Relaxed crystal structures

Ta2MoO7 (P4/mmm), relaxed in r2SCAN+U+rVV10:
{"group": "P4/mmm", "cell": {"a": 5.784, "c": 3.818}, "sites": [["Ta", "2e", 0, 0.5, 0.5], ["Mo", "1b", 0, 0, 0.5], ["O", "1a", 0, 0, 0], ["O", "2f", 0, 0.5, 0], ["O", "4k", 0.2514, 0.2514, 0.5]]}

Ta2MoO7 (C2/c), relaxed in r2SCAN+U+rVV10:
{"group": "C2/c", "cell": {"a": 17.582, "b": 4.813, "c": 5.548, "beta": 91.46}, "sites": [["Mo", "4d", 0.25, 0.25, 0.5], ["Ta", "8f", 0.4017, 0.2483, 0.1775], ["O", "4e", 0.5, 0.0938, 0.25], ["O", "8f", 0.2924, 0.429, 0.1912], ["O", "8f", 0.3547, 0.0607, 0.4933], ["O", "8f", 0.424, 0.4465, 0.9048]]}

Ta2MoO7 (Cm), relaxed in r2SCAN+U+rVV10:
{"group": "Cm", "cell": {"a": 20.747, "b": 3.835, "c": 11.96, "beta": 120.36}, "sites": [["Ta", "2a", 0, 0, 0], ["Ta", "2a", 0.1815, 0, -0.0066], ["Ta", "2a", 0.8204, 0, 0.0107], ["Ta", "2a", 0.112, 0, 0.3654], ["Ta", "2a", 0.8923, 0, 0.6294], ["Mo", "2a", 0.2952, 0, 0.3618], ["Ta", "2a", 0.7099, 0, 0.636], ["Mo", "2a", 0.9262, 0, 0.3794], ["Mo", "2a", 0.0792, 0, 0.6239], ["O", "2a", 0.097, 0, 0.0087], ["O", "2a", 0.8994, 0, -0.0181], ["O", "2a", 0.0458, 0, 0.1914], ["O", "2a", 0.95, 0, 0.8029], ["O", "2a", 0.2454, 0, 0.1848], ["O", "2a", 0.752, 0, 0.8093], ["O", "2a", 0.8771, 0, 0.1912], ["O", "2a", 0.1265, 0, 0.8086], ["O", "2a", 0.2011, 0, 0.3668], ["O", "2a", 0.7921, 0, 0.6156], ["O", "2a", 0.0327, 0, 0.4205], ["O", "2a", 0.9714, 0, 0.5852], ["O", "2a", 0.4982, 0, -0.004], ["O", "2a", 0.7093, 0, -0.0001], ["O", "2a", 0.2915, 0, -0.0018], ["O", "2a", 0.63, 0, 0.4232], ["O", "2a", 0.3705, 0, 0.5816], ["O", "2a", 0.8265, 0, 0.405], ["O", "2a", 0.1798, 0, 0.6001], ["O", "2a", 0.405, 0, 0.3849], ["O", "2a", 0.5979, 0, 0.6135]]}

Ta2MoO7 (Pnna), relaxed in r2SCAN+U+rVV10:
{"group": "Pnna", "cell": {"a": 5.56, "b": 17.742, "c": 4.78}, "sites": [["Mo", "4d", 0.5199, 0.25, 0.25], ["Ta", "8e", 0.1968, 0.4025, 0.2475], ["O", "4c", 0.25, 0, 0.4131], ["O", "8e", 0.2273, 0.2961, 0.459], ["O", "8e", 0.4969, 0.353, 0.0417], ["O", "8e", 0.9332, 0.4264, 0.4623]]}

Ta2MoO7 (P21/c), relaxed in r2SCAN+U+rVV10:
{"group": "P2_1/c", "cell": {"a": 17.622, "b": 4.805, "c": 5.537, "beta": 91.53}, "sites": [["Mo", "4e", 0.0735, 0.003, 0.8394], ["Ta", "4e", 0.2258, 0.9969, 0.5198], ["Ta", "4e", 0.4221, 0.9952, 0.666], ["O", "4e", 0.031, 0.812, 0.1429], ["O", "4e", 0.1163, 0.1794, 0.5333], ["O", "4e", 0.1785, 0.8099, 0.8335], ["O", "4e", 0.2478, 0.197, 0.247], ["O", "4e", 0.324, 0.8438, 0.5916], ["O", "4e", 0.4003, 0.193, 0.9397], ["O", "4e", 0.4688, 0.8218, 0.3443]]}

Ta2MoO7 (P21/c), relaxed in r2SCAN+U+rVV10:
{"group": "P2_1/c", "cell": {"a": 35.249, "b": 4.801, "c": 5.535, "beta": 91.55}, "sites": [["Mo", "4e", 0.037, -0.0009, 0.8405], ["Mo", "4e", 0.1107, 0.0026, 0.521], ["Ta", "4e", 0.1869, 0.9971, 0.2018], ["Ta", "4e", 0.285, 0.9951, 0.3481], ["Ta", "4e", 0.3629, 0.0048, 0.0166], ["Ta", "4e", 0.4611, 0.0047, 0.1658], ["O", "4e", 0.0152, 0.8104, 0.1402], ["O", "4e", 0.0587, 0.1883, 0.5402], ["O", "4e", 0.0894, 0.8102, 0.8232], ["O", "4e", 0.1322, 0.1803, 0.2152], ["O", "4e", 0.1631, 0.8097, 0.5149], ["O", "4e", 0.1979, 0.1967, 0.9289], ["O", "4e", 0.2359, 0.8433, 0.2739], ["O", "4e", 0.2741, 0.1928, 0.6221], ["O", "4e", 0.3083, 0.8219, 0.0267], ["O", "4e", 0.3396, 0.178, 0.3382], ["O", "4e", 0.3738, 0.8075, 0.7424], ["O", "4e", 0.412, 0.1553, 0.0912], ["O", "4e", 0.4501, 0.8076, 0.4401], ["O", "4e", 0.4844, 0.1779, 0.8442]]}

Ta2MoO7 (P1), relaxed in r2SCAN+U+rVV10:
{"group": "P1", "cell": {"a": 9.078, "b": 4.879, "c": 5.549, "alpha": 88.93, "beta": 90.4, "gamma": 73.74}, "sites": [["Mo", "1a", 0.5, 0, 0.5], ["Mo", "1a", 0.8001, 0.3362, 0.6605], ["Ta", "1a", 0.4945, 0.5038, -0.0051], ["Ta", "1a", 0.7983, 0.834, 0.1656], ["Ta", "1a", 0.1888, 0.1687, 0.8212], ["Ta", "1a", 0.1956, 0.6659, 0.3323], ["O", "1a", 0.0019, 0.6083, 0.25], ["O", "1a", -0.0089, 0.4116, 0.758], ["O", "1a", 0.5899, 0.1374, 0.1829], ["O", "1a", 0.4103, 0.8663, 0.8172], ["O", "1a", 0.5788, 0.3057, 0.6989], ["O", "1a", 0.4201, 0.697, 0.2984], ["O", "1a", 0.7198, 0.7134, 0.4893], ["O", "1a", 0.2821, 0.3058, 0.5121], ["O", "1a", 0.7036, 0.5831, 0.9942], ["O", "1a", 0.293, 0.4227, 0.001], ["O", "1a", 0.8491, 0.0256, 0.9037], ["O", "1a", 0.153, 0.9923, 0.1042], ["O", "1a", 0.8452, 0.1421, 0.4007], ["O", "1a", 0.1477, 0.8834, 0.6023]]}

Ta2MoO7 (C2/c), relaxed in r2SCAN+U:
{"group": "C2/c", "cell": {"a": 17.654, "b": 4.83, "c": 5.57, "beta": 91.74}, "sites": [["Mo", "4d", 0.25, 0.25, 0.5], ["Ta", "8f", 0.4013, 0.2486, 0.1809], ["O", "4e", 0.5, 0.0988, 0.25], ["O", "8f", 0.2921, 0.4305, 0.1934], ["O", "8f", 0.3545, 0.059, 0.4952], ["O", "8f", 0.4231, 0.4497, 0.9115]]}

Ta2MoO7 (Cm), relaxed in r2SCAN+U:
{"group": "Cm", "cell": {"a": 20.79, "b": 3.842, "c": 11.984, "beta": 120.33}, "sites": [["Ta", "2a", 0, 0, 0], ["Ta", "2a", 0.1814, 0, -0.0069], ["Ta", "2a", 0.8205, 0, 0.0112], ["Ta", "2a", 0.112, 0, 0.3655], ["Ta", "2a", 0.8921, 0, 0.6293], ["Mo", "2a", 0.2949, 0, 0.3614], ["Ta", "2a", 0.71, 0, 0.6364], ["Mo", "2a", 0.926, 0, 0.3795], ["Mo", "2a", 0.0792, 0, 0.6241], ["O", "2a", 0.0965, 0, 0.0073], ["O", "2a", 0.8999, 0, -0.0162], ["O", "2a", 0.0466, 0, 0.1915], ["O", "2a", 0.9492, 0, 0.8027], ["O", "2a", 0.2446, 0, 0.1847], ["O", "2a", 0.7527, 0, 0.8094], ["O", "2a", 0.8767, 0, 0.1912], ["O", "2a", 0.1268, 0, 0.8088], ["O", "2a", 0.201, 0, 0.3674], ["O", "2a", 0.7919, 0, 0.6156], ["O", "2a", 0.0326, 0, 0.421], ["O", "2a", 0.9712, 0, 0.5851], ["O", "2a", 0.4983, 0, -0.0039], ["O", "2a", 0.7092, 0, -0.0001], ["O", "2a", 0.2916, 0, -0.0014], ["O", "2a", 0.6298, 0, 0.4232], ["O", "2a", 0.3705, 0, 0.5817], ["O", "2a", 0.8262, 0, 0.4048], ["O", "2a", 0.1799, 0, 0.6006], ["O", "2a", 0.4045, 0, 0.3842], ["O", "2a", 0.5982, 0, 0.6144]]}

Ta2MoO7 (P21/c), relaxed in r2SCAN:
{"group": "P2_1/c", "cell": {"a": 17.239, "b": 4.88, "c": 5.564, "beta": 89.41}, "sites": [["Mo", "4e", 0.0634, 0.0104, 0.8968], ["Ta", "4e", 0.2185, 0.9969, 0.5611], ["Ta", "4e", 0.4211, 0.9971, 0.6774], ["O", "4e", 0.0323, 0.7921, 0.1852], ["O", "4e", 0.1069, 0.1839, 0.5877], ["O", "4e", 0.1711, 0.8127, 0.8865], ["O", "4e", 0.2399, 0.2, 0.2908], ["O", "4e", 0.3199, 0.8538, 0.6185], ["O", "4e", 0.3994, 0.1971, 0.9492], ["O", "4e", 0.4675, 0.8193, 0.3493]]}
